Relaxed structures from a DFT study of these cases:
- N on O's site with added F near the interface of amorphous SiO2 on amorphous InGaZnO4 (model 2)
- N on O's site near the interface of amorphous SiO2 on amorphous InGaZnO4 (model 2)

They can include metastable forms and reference structures, such as a clean host or a free molecule. Learned potentials proposed many of the starting structures, and made any amorphous part.

A periodic cell (FGa20In20NO149Si35Zn20, charge +3, net moment 1 μB), relaxed in r2SCAN:
246
Lattice="11 0 0 0 11 0 0 0 26.7144" pbc="T T T"
In 8.364 5.737 0.038
In 0.027 9.033 0.074
Zn 9.014 1.22 0.237
O 6.991 1.452 0.189
O 3.548 9.038 0.166
Zn 10.753 3.537 0.582
O 7.237 3.937 0.554
O 6.71 6.879 0.755
Zn 5.868 0.123 0.86
O 6.791 9.455 0.908
Ga 2.573 10.505 1.087
O 9.722 10.604 1.062
Zn 2.685 7.537 1.208
O 9.77 7.897 1.35
Zn 2.37 2.558 1.674
O 3.958 6.204 1.69
O 4.248 0.063 1.779
O 9.587 2.442 1.83
O 1.47 9.176 1.809
O 1.047 4.091 1.987
O 1.63 0.851 2.145
O 9.085 5.367 2.077
Zn 10.719 6.576 2.327
In 8.45 9.224 2.289
Zn 10.596 0.743 2.466
In 7.912 3.467 2.585
In 5.724 6.642 2.583
O 1.496 6.834 2.954
O 3.416 3.266 3.09
In 2.826 5.233 3.166
O 6.619 2.067 3.42
Ga 4.626 10.27 3.43
O 7.459 7.66 3.463
O 9.037 10.845 3.527
Ga 1.674 8.591 3.605
In 0.054 3.592 3.729
O 6.78 5.086 3.662
O 3.59 8.761 3.691
Ga 8.508 6.013 3.822
O 6.437 10.223 3.775
Zn 4.829 2.429 4.02
Zn 1.974 0.843 4.198
O 0.197 1.624 4.245
O 9.175 4.074 4.4
O 4.473 6.246 4.409
O 10.069 6.791 4.407
O 3.903 0.623 4.47
Ga 7.316 0.74 4.495
O 0.952 10.02 4.58
O 1.526 4.637 5.082
Zn 6.93 8.693 5.127
Zn 10.098 0.064 5.166
Ga 5.769 5.173 5.353
Ga 3.775 7.718 5.414
O 1.854 7.789 5.549
O 8.67 1.327 5.666
O 4.6 3.657 5.659
O 5.052 9.025 5.974
Ga 2.777 3.616 6.082
In 0.264 6.323 6.05
O 6.749 6.79 6.141
O 8.373 9.561 6.132
O 6.207 0.972 6.232
O 2.425 1.796 6.299
In 9.079 3.273 6.417
O 7.082 4.261 6.42
Ga 1.163 9.492 6.391
In 4.312 0.091 6.48
O 0.01 10.954 6.892
O 4.096 6.61 6.98
O 9.609 5.302 7.056
Zn 6.149 2.731 7.236
Zn 7.87 0.397 7.319
Ga 7.834 5.829 7.307
O 2.699 9.938 7.292
Ga 0.929 1.442 7.379
O 10.913 2.969 7.443
O 10.938 8.366 7.431
Zn 5.625 7.751 7.471
Ga 9.111 8.838 7.621
O 2.662 4.12 7.892
O 8.028 2.295 8.128
O 1.162 6.211 8.127
Ga 3.049 5.987 8.296
Zn 0.624 4.351 8.546
O 8.441 7.338 8.482
O 4.482 0.66 8.568
Zn 3.345 2.482 8.812
O 8.383 10.116 8.809
O 5.353 3.084 8.962
O 6.991 5.39 9.005
Ga 0.941 7.992 9.024
O 5.512 8.736 9.03
O 1.666 1.411 9.079
In 3.691 9.787 9.163
O 2.758 7.876 9.45
Ga 8.512 2.675 9.838
Ga 5.549 4.638 9.906
O 4.017 5.692 9.863
Ga 8.45 6.067 9.947
O 0.401 9.49 10.058
Zn 9.787 10.607 10.082
O 9.913 1.531 10.178
In 7.056 9.004 10.312
O 9.165 4.387 10.414
In 5.212 1.388 10.469
Ga 0.661 1.981 10.478
O 0.513 6.722 10.599
O 0.927 3.845 10.722
N 10.301 6.991 10.662
O 3.621 2.726 10.802
O 7.249 2.117 11.109
Ga 3.654 7.094 11.132
O 3.466 10.663 11.053
O 7.842 7.19 11.284
O 6.025 10.612 11.304
Ga 2.64 3.986 11.614
O 8.672 9.81 11.599
O 5.884 4.754 11.715
In 1.548 10.129 11.695
O 5.236 7.854 11.888
Zn 10.348 4.399 11.967
O 0.845 1.091 12.065
O 2.649 8.313 12.204
O 2.866 5.738 12.275
In 7.46 0.411 12.543
In 9.45 8.114 12.547
Zn 6.892 3.401 12.661
In 4.363 9.662 12.741
In 6.575 6.395 12.816
F 10.707 6.204 12.998
Zn 1.505 7.095 13.223
O 0.27 8.893 13.338
O 2.468 3.43 13.363
O 6.064 1.909 13.506
O 8.07 4.713 13.514
O 10.318 3.467 13.676
O 2.33 10.462 13.763
O 8.908 0.766 13.851
In 0.925 2.04 13.892
O 8.089 7.449 13.965
O 5.607 10.522 14.141
In 3.36 5.018 14.319
O 5.183 6.186 14.428
Si 1.061 9.811 14.498
Si 9.117 4.103 14.633
Si 5.537 1.028 14.779
O 0.066 0.023 14.94
O 2.07 6.503 15.078
Si 9.425 10.988 15.137
O 4.055 1.49 15.238
O 8.859 9.481 15.218
O 8.271 3.019 15.471
Si 8.07 8.097 15.467
O 3.938 8.211 15.609
O 1.577 2.464 15.723
Si 5.203 7.204 15.737
O 9.76 5.099 15.751
O 6.498 8.135 15.836
O 1.369 8.913 15.785
O 6.527 1.179 16.057
Si 2.442 7.75 16.094
Si 3.089 2.374 16.179
O 3.809 3.945 16.177
O 9.097 0.739 16.509
Si 7.924 1.852 16.537
O 8.814 7.304 16.626
O 5.001 6.188 16.97
Si 9.333 5.858 17.139
Si 4.587 4.705 17.466
O 3.093 1.904 17.697
O 2.479 7.486 17.659
O 5.867 3.856 17.861
O 8.152 5.065 17.894
O 7.935 2.414 18.038
O 10.504 6.139 18.205
O 0.686 0.755 18.447
Si 7.344 3.826 18.543
O 3.577 4.79 18.686
Si 1.955 1.74 18.838
Si 2.519 7.896 19.239
O 1.349 3.167 19.283
O 9.814 9.747 19.303
O 2.936 9.432 19.486
Si 10.801 0.023 19.613
Si 10.802 6.522 19.769
O 1.073 7.509 19.814
O 2.841 1.056 20.008
O 3.599 7.014 20.025
O 7.333 3.878 20.143
Si 3.746 5.425 20.185
O 9.876 1.11 20.403
O 0.075 5.119 20.547
O 9.631 7.396 20.483
Si 2.509 10.578 20.567
Si 1.212 3.967 20.688
O 5.213 5.222 20.747
Si 9.241 8.963 20.653
O 0.912 10.48 20.672
O 7.65 9.025 21.012
O 2.606 4.714 21.068
Si 6.47 4.465 21.387
Si 9.351 0.566 21.848
O 0.943 2.832 21.807
O 9.774 9.95 21.89
O 7.73 0.519 21.959
O 3.142 10.457 22.02
O 7.334 5.516 22.228
O 5.881 3.261 22.284
O 5.602 9.863 22.345
Si 7.192 9.993 22.26
O 10.007 1.488 23
Si 4.363 10.613 23.039
Si 0.429 2.242 23.206
O 4.838 1.113 23.39
O 9.598 4.964 23.398
O 8.862 7.395 23.41
Si 8.252 5.88 23.502
Si 5.295 2.631 23.624
O 7.776 9.691 23.76
O 1.369 1.202 24.051
O 3.948 3.378 24.203
O 0.456 3.464 24.258
O 0.921 6.006 24.283
Si 8.848 8.665 24.409
O 3.881 9.934 24.421
Si 10.762 4.887 24.486
O 6.439 2.798 24.78
O 3.202 7.348 24.823
O 7.513 5.619 24.891
O 10.255 9.256 24.9
Si 2.037 6.37 25.393
Si 4.003 8.652 25.375
O 5.583 8.299 25.457
Si 1.198 1.257 25.667
Si 3.454 3.531 25.725
O 8.175 8.13 25.825
O 2.725 4.957 25.939
O 10.216 4.918 26.044
O 10.786 1.824 26.235
O 2.378 2.353 26.275
O 1.516 10.794 26.285
Si 6.349 2.902 26.39
Si 6.737 8.217 26.549
O 1.286 7.15 26.606
O 4.744 3.182 26.705

A periodic cell (FGa20In20NO149Si35Zn20, charge +3, net moment 1 μB), relaxed in r2SCAN:
246
Lattice="11 0 0 0 11 0 0 0 26.7144" pbc="T T T"
In 8.372 5.743 0.043
In 0.028 9.023 0.067
Zn 9.018 1.211 0.227
O 6.994 1.453 0.174
O 3.546 9.031 0.158
Zn 10.756 3.53 0.573
O 7.24 3.939 0.554
O 6.713 6.881 0.752
Zn 5.872 0.13 0.86
O 6.782 9.454 0.905
Ga 2.574 10.496 1.079
O 9.717 10.589 1.05
Zn 2.686 7.528 1.203
O 9.767 7.876 1.334
Zn 2.376 2.545 1.665
O 3.956 6.193 1.687
O 4.25 0.052 1.775
O 9.592 2.43 1.825
O 1.471 9.166 1.805
O 1.051 4.078 1.98
O 1.633 0.839 2.139
O 9.09 5.351 2.075
Zn 10.718 6.564 2.323
In 8.447 9.204 2.275
Zn 10.601 0.728 2.454
In 7.912 3.448 2.576
In 5.721 6.632 2.578
O 1.494 6.819 2.948
O 3.422 3.252 3.082
In 2.823 5.217 3.162
O 6.619 2.043 3.407
Ga 4.624 10.25 3.422
O 7.458 7.643 3.455
O 9.044 10.821 3.515
O 6.775 5.067 3.645
Ga 1.675 8.574 3.601
In 0.051 3.568 3.714
O 3.591 8.742 3.694
Ga 8.505 5.995 3.813
O 6.435 10.2 3.768
Zn 4.827 2.401 4.01
Zn 1.973 0.818 4.19
O 0.201 1.606 4.248
O 9.173 4.05 4.39
O 4.461 6.224 4.413
O 10.062 6.774 4.404
O 3.9 0.598 4.467
Ga 7.309 0.716 4.488
O 0.95 9.996 4.584
O 1.526 4.61 5.077
Zn 6.921 8.672 5.12
Zn 10.107 0.044 5.152
Ga 5.768 5.143 5.332
Ga 3.772 7.697 5.425
O 1.847 7.763 5.544
O 8.671 1.292 5.651
O 4.602 3.631 5.652
In 0.264 6.295 6.038
O 5.055 9.001 5.98
Ga 2.778 3.587 6.074
O 6.733 6.759 6.112
O 8.347 9.548 6.141
O 6.201 0.948 6.218
O 2.433 1.766 6.304
In 9.084 3.235 6.403
O 7.09 4.228 6.394
Ga 1.152 9.452 6.397
In 4.309 0.06 6.479
O 0.005 10.92 6.887
O 9.614 5.262 7.04
O 4.082 6.618 7.006
Zn 6.148 2.707 7.216
Zn 7.857 0.354 7.312
Ga 7.833 5.8 7.26
O 2.695 9.894 7.291
Ga 0.93 1.404 7.372
O 10.912 2.929 7.438
O 10.914 8.336 7.43
Zn 5.643 7.722 7.48
Ga 9.087 8.818 7.626
O 2.672 4.086 7.885
O 8.023 2.247 8.108
O 1.178 6.18 8.116
Ga 3.044 5.95 8.303
O 8.421 7.293 8.431
Zn 0.617 4.327 8.518
O 4.477 0.618 8.566
Zn 3.344 2.436 8.795
O 8.354 10.072 8.832
O 5.367 3.055 8.947
O 6.924 5.399 8.956
O 5.492 8.694 9.05
O 1.667 1.353 9.071
Ga 0.832 7.919 9.054
In 3.666 9.734 9.161
O 2.646 7.846 9.552
Ga 8.5 2.619 9.82
Ga 5.526 4.613 9.896
O 3.999 5.679 9.879
Ga 8.402 6.02 9.879
O 10.585 6.657 10.084
Zn 9.736 10.568 10.13
O 9.914 1.492 10.169
O 0.291 9.362 10.161
In 5.226 1.372 10.449
O 9.117 4.345 10.355
In 7.014 8.968 10.378
Ga 0.662 1.961 10.454
O 0.95 3.828 10.664
O 3.645 2.731 10.774
O 3.447 10.623 11.036
O 7.252 2.096 11.115
Ga 3.647 7.105 11.159
N 10.836 6.454 11.295
O 8.04 7.163 11.268
O 6.002 10.62 11.335
Ga 2.66 3.994 11.584
O 8.621 9.792 11.643
O 5.927 4.777 11.693
In 1.538 10.129 11.688
O 5.289 7.869 11.84
Zn 10.354 4.403 11.87
O 0.88 1.123 12.056
O 2.836 5.752 12.267
O 2.689 8.319 12.305
In 7.446 0.404 12.596
Zn 6.939 3.423 12.641
In 9.522 8.179 12.649
In 6.64 6.418 12.785
In 4.363 9.698 12.771
O 2.563 3.434 13.336
Zn 1.522 7.127 13.309
O 0.295 9.183 13.255
O 6.091 1.964 13.523
O 8.118 4.765 13.489
O 10.394 3.583 13.615
F 10.677 6.68 13.694
O 8.985 0.763 13.819
O 2.421 10.573 13.779
In 0.984 2.092 13.867
O 8.012 7.563 13.945
O 5.659 10.575 14.14
In 3.433 5.037 14.297
O 5.237 6.247 14.41
Si 1.133 9.929 14.486
Si 9.172 4.152 14.603
Si 5.56 1.081 14.791
O 0.143 0.117 15.013
Si 9.493 0.023 15.135
O 2.177 6.494 15.123
O 8.944 9.502 15.21
O 4.074 1.516 15.251
O 8.334 3.015 15.383
Si 8.09 8.15 15.468
O 3.988 8.273 15.597
O 1.609 2.557 15.699
Si 5.247 7.256 15.732
O 1.404 8.91 15.69
O 9.788 5.074 15.789
O 6.533 8.194 15.902
O 6.549 1.248 16.066
Si 2.498 7.789 16.082
Si 3.111 2.422 16.175
O 3.862 3.973 16.166
O 9.107 0.761 16.5
Si 7.967 1.904 16.505
O 8.864 7.321 16.579
O 5.02 6.228 16.952
Si 9.363 5.889 17.139
Si 4.616 4.747 17.456
O 3.091 1.942 17.689
O 2.51 7.581 17.655
O 5.894 3.902 17.865
O 8.161 5.147 17.914
O 8.001 2.502 17.991
O 10.532 6.175 18.205
O 0.693 0.789 18.443
Si 7.375 3.882 18.537
O 3.591 4.829 18.666
Si 1.959 1.777 18.833
Si 2.546 7.943 19.243
O 1.351 3.203 19.281
O 9.829 9.775 19.297
O 2.963 9.474 19.512
Si 10.809 0.056 19.609
Si 10.828 6.557 19.769
O 1.101 7.543 19.813
O 2.848 1.099 20.005
O 3.625 7.044 20.015
O 7.357 3.892 20.139
Si 3.764 5.453 20.169
O 9.874 1.137 20.396
O 9.654 7.427 20.482
O 0.094 5.157 20.553
Si 9.254 8.99 20.646
Si 2.518 10.625 20.575
Si 1.226 3.999 20.687
O 5.232 5.236 20.727
O 0.921 10.523 20.673
O 7.662 9.048 21
O 2.626 4.742 21.055
Si 6.481 4.475 21.378
Si 9.354 0.591 21.841
O 0.958 2.864 21.808
O 9.782 9.976 21.885
O 7.733 0.538 21.957
O 3.145 10.514 22.032
O 7.334 5.524 22.233
O 5.884 3.27 22.271
O 5.606 9.877 22.331
Si 7.197 10.01 22.25
O 10.013 1.513 22.991
Si 4.377 10.629 23.042
Si 0.439 2.258 23.199
O 4.87 1.118 23.411
O 9.598 4.966 23.4
O 8.865 7.402 23.408
Si 8.255 5.887 23.504
Si 5.31 2.645 23.619
O 7.778 9.7 23.75
O 1.373 1.209 24.041
O 3.955 3.384 24.194
O 0.463 3.47 24.263
O 0.92 6.011 24.277
Si 8.846 8.675 24.403
O 3.891 9.937 24.416
Si 10.764 4.891 24.486
O 6.454 2.827 24.772
O 3.201 7.35 24.81
O 7.521 5.632 24.896
O 10.255 9.264 24.895
Si 2.04 6.371 25.383
O 5.582 8.291 25.45
Si 4.005 8.65 25.366
Si 1.203 1.254 25.657
Si 3.458 3.531 25.716
O 8.173 8.147 25.821
O 2.729 4.957 25.929
O 10.222 4.92 26.045
O 10.789 1.817 26.228
O 2.383 2.351 26.266
O 1.52 10.791 26.276
Si 6.355 2.908 26.383
Si 6.734 8.218 26.543
O 1.29 7.147 26.599
O 4.748 3.181 26.696

A periodic cell (FGa20In20NO149Si35Zn20, charge +3, net moment 1 μB), relaxed in r2SCAN:
246
Lattice="11 0 0 0 11 0 0 0 26.7144" pbc="T T T"
In 8.375 5.73 0.035
In 0.031 9.024 0.07
Zn 9.02 1.204 0.227
O 6.998 1.445 0.183
O 3.555 9.03 0.164
Zn 10.76 3.521 0.568
O 7.242 3.933 0.551
O 6.726 6.874 0.758
Zn 5.874 0.118 0.861
O 6.799 9.45 0.9
Ga 2.577 10.498 1.087
O 9.733 10.592 1.055
Zn 2.688 7.532 1.205
O 9.771 7.884 1.346
Zn 2.371 2.543 1.667
O 3.962 6.197 1.684
O 4.251 0.058 1.775
O 9.591 2.434 1.821
O 1.471 9.167 1.804
O 1.053 4.085 1.971
O 9.098 5.352 2.076
O 1.635 0.839 2.152
Zn 10.728 6.561 2.311
In 8.452 9.212 2.285
Zn 10.596 0.727 2.459
In 7.913 3.45 2.573
In 5.724 6.635 2.58
O 1.494 6.824 2.949
O 3.422 3.252 3.076
In 2.829 5.221 3.155
O 6.629 2.04 3.402
Ga 4.622 10.254 3.423
O 7.462 7.642 3.466
O 9.035 10.827 3.524
O 6.782 5.069 3.648
Ga 1.673 8.587 3.602
In 0.052 3.593 3.707
O 3.59 8.746 3.684
Ga 8.51 6 3.812
O 6.434 10.196 3.757
Zn 4.835 2.4 3.995
Zn 1.973 0.86 4.225
O 0.178 1.624 4.217
O 9.177 4.07 4.404
O 4.469 6.231 4.412
O 10.063 6.769 4.424
O 3.91 0.604 4.471
Ga 7.323 0.705 4.473
O 0.949 10.026 4.57
O 1.533 4.629 5.055
Zn 6.911 8.668 5.125
Zn 10.115 0.074 5.157
Ga 5.773 5.144 5.33
Ga 3.764 7.703 5.419
O 1.843 7.793 5.524
O 4.622 3.625 5.622
O 8.663 1.298 5.651
In 0.304 6.311 6.022
O 5.056 9.003 5.968
Ga 2.79 3.599 6.057
O 8.337 9.55 6.132
O 6.208 0.948 6.22
O 2.373 1.786 6.234
O 6.718 6.753 6.153
In 9.063 3.232 6.388
O 7.094 4.235 6.409
Ga 1.15 9.51 6.381
In 4.32 0.058 6.479
O 0.02 10.979 6.894
O 4.034 6.643 7.005
O 9.616 5.284 7.133
Zn 6.138 2.704 7.214
Zn 7.862 0.368 7.308
Ga 7.801 5.794 7.316
O 2.702 9.893 7.277
Ga 0.924 1.486 7.395
O 10.914 8.361 7.377
O 10.878 2.987 7.452
Zn 5.589 7.73 7.487
Ga 9.086 8.817 7.603
O 2.76 4.084 7.834
O 8.032 2.266 8.114
O 1.141 6.168 8.117
Ga 3.012 5.889 8.287
O 8.392 7.327 8.465
O 4.457 0.632 8.553
Zn 0.048 4.551 8.56
Zn 3.341 2.512 8.826
O 8.395 10.094 8.812
O 5.388 3.046 8.955
O 7.006 5.332 9.029
Ga 0.894 7.995 8.97
O 5.499 8.73 9.044
O 1.682 1.437 9.081
In 3.65 9.756 9.163
O 2.674 7.852 9.516
Ga 8.536 2.671 9.81
O 4.045 5.705 9.84
Ga 5.533 4.595 9.919
Ga 8.464 6.057 9.911
O 0.481 9.582 9.982
Zn 9.826 10.616 10.042
O 10.623 6.901 10.092
O 9.935 1.543 10.182
O 9.352 4.417 10.244
In 7.064 8.985 10.323
In 5.214 1.361 10.437
Ga 0.684 2.006 10.486
O 3.698 2.786 10.805
O 0.95 3.841 10.838
O 3.499 10.666 11.047
O 7.283 2.161 11.102
Ga 3.687 7.092 11.125
N 10.927 7.348 11.23
O 8.045 7.173 11.298
O 6.064 10.63 11.299
O 8.689 9.839 11.583
Ga 2.663 3.982 11.654
O 5.934 4.774 11.714
In 1.581 10.118 11.703
O 5.33 7.852 11.832
Zn 10.402 4.4 12.004
O 0.883 1.085 12.059
O 2.729 8.324 12.246
O 2.897 5.75 12.274
In 7.511 0.457 12.511
Zn 6.886 3.405 12.684
In 9.478 8.251 12.667
In 4.415 9.666 12.725
In 6.658 6.4 12.8
F 10.808 6.014 13.163
Zn 1.51 7.091 13.22
O 2.55 3.435 13.405
O 0.343 8.902 13.426
O 6.106 1.887 13.513
O 8.121 4.692 13.501
O 10.316 3.376 13.68
O 2.375 10.508 13.769
O 8.947 0.706 13.855
In 0.986 2.033 13.888
O 8.126 7.442 13.992
O 5.63 10.501 14.149
In 3.411 5.058 14.33
O 5.248 6.223 14.417
Si 1.139 9.849 14.55
Si 9.146 4.055 14.635
Si 5.563 1.004 14.783
O 0.117 0.043 14.98
O 2.132 6.545 15.089
O 4.089 1.49 15.239
O 8.957 9.44 15.232
Si 9.477 10.972 15.157
O 8.26 2.99 15.462
Si 8.132 8.077 15.505
O 4.016 8.227 15.643
O 1.611 2.463 15.729
O 9.79 5.032 15.771
Si 5.271 7.211 15.75
O 1.475 8.973 15.843
O 6.567 8.14 15.886
O 6.543 1.143 16.069
Si 2.517 7.775 16.118
Si 3.125 2.381 16.176
O 3.851 3.95 16.175
O 9.111 0.716 16.521
Si 7.936 1.827 16.541
O 8.882 7.261 16.638
O 5.069 6.171 16.962
Si 9.376 5.805 17.152
Si 4.623 4.702 17.47
O 3.127 1.914 17.697
O 2.548 7.475 17.677
O 5.886 3.838 17.889
O 8.179 5.039 17.907
O 7.953 2.392 18.04
O 10.546 6.086 18.219
O 0.715 0.751 18.439
Si 7.369 3.802 18.556
O 3.596 4.812 18.675
Si 1.984 1.738 18.83
O 1.373 3.162 19.283
Si 2.555 7.89 19.254
O 9.841 9.738 19.293
O 2.973 9.426 19.498
Si 10.828 0.017 19.602
Si 10.838 6.507 19.774
O 1.097 7.51 19.803
O 2.867 1.052 20.001
O 3.617 7.007 20.065
O 7.372 3.846 20.157
Si 3.777 5.416 20.185
O 9.898 1.101 20.392
O 9.659 7.385 20.473
O 0.123 5.119 20.573
Si 9.266 8.952 20.642
Si 2.534 10.577 20.566
Si 1.249 3.954 20.693
O 5.255 5.208 20.716
O 0.936 10.475 20.664
O 7.674 9.013 20.999
O 2.654 4.681 21.071
Si 6.495 4.449 21.384
Si 9.372 0.556 21.835
O 0.973 2.816 21.806
O 7.75 0.508 21.943
O 9.796 9.94 21.88
O 3.158 10.464 22.024
O 7.346 5.506 22.228
Si 7.21 9.982 22.245
O 5.886 3.255 22.281
O 5.62 9.856 22.331
O 10.023 1.478 22.989
Si 4.385 10.604 23.036
Si 0.446 2.229 23.2
O 4.864 1.1 23.397
O 9.607 4.949 23.394
O 8.878 7.383 23.407
Si 8.265 5.87 23.501
Si 5.306 2.623 23.623
O 7.79 9.68 23.747
O 1.381 1.188 24.048
O 3.954 3.364 24.2
O 0.468 3.452 24.253
O 0.93 5.995 24.279
Si 8.859 8.656 24.402
O 3.902 9.922 24.416
Si 10.772 4.874 24.48
O 6.451 2.8 24.777
O 3.206 7.34 24.822
O 7.524 5.613 24.89
O 10.266 9.247 24.894
Si 2.043 6.36 25.391
Si 4.012 8.641 25.373
O 5.59 8.279 25.458
Si 1.207 1.244 25.662
Si 3.461 3.52 25.721
O 8.184 8.125 25.818
O 2.734 4.947 25.935
O 10.225 4.907 26.039
O 10.792 1.81 26.227
O 2.384 2.342 26.272
O 1.524 10.784 26.284
Si 6.356 2.896 26.386
Si 6.747 8.208 26.545
O 1.29 7.137 26.605
O 4.751 3.172 26.701

A periodic cell (FGa20In20NO149Si35Zn20, charge +4), relaxed in r2SCAN:
246
Lattice="11 0 0 0 11 0 0 0 26.7144" pbc="T T T"
In 8.391 5.762 0.058
In 0.007 9.036 0.058
Zn 9.02 1.168 0.197
O 7 1.464 0.161
O 3.53 9.007 0.196
Zn 10.746 3.515 0.549
O 7.239 3.956 0.549
O 6.73 6.896 0.764
Zn 5.885 0.154 0.888
O 6.795 9.472 0.906
O 9.73 10.563 1.045
Ga 2.569 10.497 1.101
Zn 2.647 7.549 1.249
O 9.749 7.853 1.319
Zn 2.361 2.52 1.651
O 3.947 6.22 1.677
O 4.247 0.046 1.782
O 9.585 2.416 1.806
O 1.442 9.179 1.835
O 1.058 4.068 1.953
O 9.119 5.328 2.066
O 1.639 0.822 2.203
Zn 10.725 6.558 2.303
In 8.441 9.186 2.287
Zn 10.558 0.712 2.445
In 7.885 3.409 2.549
In 5.721 6.627 2.578
O 1.505 6.837 2.913
O 3.442 3.233 3.027
In 2.83 5.2 3.142
O 6.613 1.963 3.354
Ga 4.584 10.223 3.425
O 7.471 7.604 3.47
O 8.986 10.788 3.548
O 6.763 5.033 3.606
In 0.023 3.583 3.667
Ga 1.621 8.593 3.652
O 3.53 8.739 3.725
Ga 8.509 5.958 3.796
O 6.385 10.111 3.767
Zn 4.822 2.337 3.967
O 0.139 1.615 4.211
Zn 1.937 0.872 4.297
Ga 7.323 0.621 4.418
O 9.141 4.018 4.354
O 4.439 6.203 4.407
O 10.092 6.718 4.367
O 3.87 0.57 4.49
O 0.878 10.019 4.635
O 1.535 4.616 5.007
Zn 10.119 0.039 5.144
Zn 6.877 8.594 5.165
Ga 5.77 5.098 5.291
Ga 3.72 7.668 5.443
O 1.768 7.785 5.534
O 8.658 1.221 5.632
O 4.614 3.578 5.573
Ga 2.784 3.591 6.025
In 0.295 6.255 6.008
O 5.038 8.915 6.017
O 6.21 0.868 6.148
O 6.665 6.697 6.103
O 2.27 1.807 6.194
O 8.306 9.449 6.203
In 9.04 3.174 6.342
O 7.102 4.173 6.356
Ga 1.079 9.485 6.473
In 4.359 10.932 6.467
O 10.979 0.005 6.919
O 9.575 5.257 6.959
O 3.905 6.615 7.014
Zn 6.129 2.632 7.108
Zn 7.854 0.237 7.272
Ga 7.781 5.771 7.271
O 2.668 9.896 7.268
Ga 0.86 1.53 7.417
O 10.793 3.006 7.506
Zn 5.532 7.517 7.588
O 10.878 8.418 7.573
Ga 8.995 8.683 7.7
O 2.795 4.038 7.804
O 7.963 2.117 8.038
O 1.031 6.129 8.114
Ga 2.872 5.842 8.275
O 4.417 0.592 8.519
O 8.414 7.132 8.495
Zn 10.699 4.648 8.592
Zn 3.335 2.438 8.756
O 5.396 2.948 8.844
O 6.533 5.492 8.76
O 8.294 9.995 8.866
O 1.654 1.458 9.107
O 5.396 8.666 9.059
Ga 0.731 7.905 9.18
In 3.588 9.736 9.159
O 2.533 7.92 9.601
Ga 8.455 2.55 9.733
O 3.883 5.737 9.843
Ga 5.261 4.488 9.851
O 9.081 4.334 9.965
Ga 7.842 5.773 10.022
O 9.901 1.487 10.118
Zn 9.666 10.59 10.13
O 10.784 6.478 10.239
In 5.212 1.36 10.377
In 6.936 8.97 10.373
O 0.115 9.265 10.437
Ga 0.606 2.038 10.492
O 3.916 3.109 10.757
O 0.89 3.844 10.899
O 3.413 10.735 11.01
O 7.238 2.091 11.079
Ga 3.694 7.135 11.138
O 7.963 7.19 11.184
O 6.389 4.916 11.339
N 10.232 6.485 11.343
O 5.957 10.651 11.318
Ga 2.621 4.061 11.647
O 8.526 9.865 11.647
In 1.544 10.162 11.741
O 5.349 7.892 11.855
Zn 10.369 4.543 12.049
O 0.841 1.121 12.064
O 3.043 5.772 12.325
O 2.781 8.389 12.264
In 9.644 8.319 12.419
In 7.397 0.442 12.615
Zn 6.951 3.458 12.559
In 4.395 9.763 12.732
In 6.739 6.481 12.837
F 0.304 5.997 13.225
O 2.565 3.429 13.367
Zn 1.715 7.253 13.398
O 0.403 8.955 13.446
O 6.088 2.068 13.538
O 8.117 4.759 13.487
O 10.283 3.439 13.658
O 8.953 0.767 13.828
O 2.417 10.577 13.772
In 0.959 2.107 13.885
O 8.348 7.505 13.871
O 5.681 10.657 14.092
In 3.402 5.041 14.359
O 5.281 6.2 14.368
Si 9.13 4.109 14.636
Si 1.185 9.921 14.571
Si 5.565 1.146 14.79
O 0.146 0.113 14.969
Si 9.495 0.044 15.136
O 2.25 6.588 15.205
O 4.073 1.543 15.255
O 8.997 9.521 15.253
Si 8.254 8.107 15.396
O 8.23 3.062 15.453
O 4.121 8.289 15.61
O 1.612 2.568 15.718
Si 5.341 7.22 15.68
O 6.663 8.113 15.688
O 9.805 5.067 15.762
O 1.574 9.041 15.848
O 6.542 1.226 16.079
Si 3.113 2.436 16.198
O 3.87 3.988 16.2
Si 2.638 7.866 16.168
O 9.136 0.808 16.492
Si 7.946 1.897 16.541
O 8.938 7.306 16.585
O 5.128 6.212 16.918
Si 9.394 5.857 17.139
Si 4.647 4.771 17.477
O 3.103 1.943 17.708
O 2.692 7.62 17.729
O 5.889 3.895 17.928
O 8.18 5.109 17.893
O 7.977 2.461 18.038
O 10.555 6.125 18.218
O 0.707 0.791 18.458
Si 7.388 3.867 18.559
O 3.6 4.928 18.66
Si 1.967 1.786 18.849
O 1.356 3.215 19.282
Si 2.591 7.97 19.315
O 9.838 9.781 19.304
Si 10.817 0.062 19.62
O 3.004 9.498 19.598
Si 10.855 6.564 19.765
O 1.1 7.585 19.765
O 2.846 1.126 20.038
O 7.406 3.897 20.162
Si 3.78 5.464 20.198
O 3.601 7.057 20.159
O 9.875 1.139 20.403
O 9.667 7.427 20.474
O 0.154 5.191 20.584
Si 9.258 8.988 20.642
Si 2.523 10.659 20.628
Si 1.253 3.999 20.698
O 5.266 5.235 20.698
O 0.923 10.537 20.698
O 7.664 9.046 21.004
O 2.677 4.686 21.072
Si 6.494 4.469 21.375
Si 9.353 0.592 21.845
O 0.953 2.863 21.812
O 9.781 9.974 21.889
O 7.731 0.538 21.959
O 3.131 10.572 22.096
O 7.326 5.524 22.246
Si 7.186 10.013 22.245
O 5.878 3.27 22.264
O 5.594 9.884 22.345
O 10.013 1.506 23
Si 4.382 10.645 23.083
Si 0.44 2.254 23.2
O 9.599 4.969 23.403
O 8.861 7.407 23.4
O 4.903 1.121 23.466
Si 8.262 5.893 23.493
Si 5.316 2.66 23.625
O 7.772 9.702 23.747
O 1.378 1.206 24.043
O 3.956 3.393 24.197
O 0.46 3.466 24.268
O 0.921 6.013 24.289
Si 8.848 8.682 24.394
Si 10.769 4.89 24.488
O 3.899 9.946 24.46
O 6.469 2.875 24.767
O 3.194 7.354 24.831
O 7.533 5.652 24.901
O 10.265 9.256 24.872
Si 2.035 6.372 25.401
Si 3.999 8.646 25.392
O 5.576 8.287 25.475
Si 1.211 1.251 25.655
Si 3.461 3.536 25.719
O 8.174 8.152 25.813
O 2.724 4.958 25.945
O 10.218 4.92 26.044
O 10.793 1.803 26.226
O 2.385 2.349 26.272
O 1.53 10.796 26.297
Si 6.36 2.922 26.376
O 1.279 7.153 26.615
Si 6.742 8.232 26.551
O 4.752 3.181 26.695
